Relaxed surfaces of AgSCdCl (P-4m2)

Miller indices refer to the conventional cell with roughly a = 4.1 Å, c = 11.4 Å. A slab's termination, or an adsorbate's site, needn't be the most stable one. Unless it was free, the lattice is the bulk crystal's, which may come from another functional.

A (001) slab (2 Ag, 2 Cd, 2 Cl and 2 S atoms), relaxed in r2SCAN+rVV10 with the first 4 atoms held:
8
Lattice="4.0887 0 0 0 4.0887 0 0 0 23.5656" pbc="T T F"
S 2.044 0 10.107
Ag 0 0 11.783
Ag 2.044 2.044 11.783
S 0 2.044 13.458
Cl 0 2.044 7.134
Cd 0 0 8.566
Cd 0 0 14.999
Cl 2.044 0 16.432

A (001) slab (4 Ag, 4 Cd, 4 Cl and 4 S atoms), relaxed in r2SCAN+rVV10 with the first 10 atoms held:
16
Lattice="4.0887 0 0 0 4.0887 0 0 0 34.839" pbc="T T F"
Ag 0 0 11.783
Ag 2.044 2.044 11.783
S 0 2.044 13.458
Cd 0 0 14.969
Cl 2.044 0 16.366
Cl 0 2.044 18.473
Cd 0 0 19.87
S 2.044 0 21.381
Ag 0 0 23.056
Ag 2.044 2.044 23.056
Cl 0 2.044 7.099
Cd 0 0 8.533
S 2.044 0 10.068
S 0 2.044 24.771
Cd 0 0 26.306
Cl 2.044 0 27.74
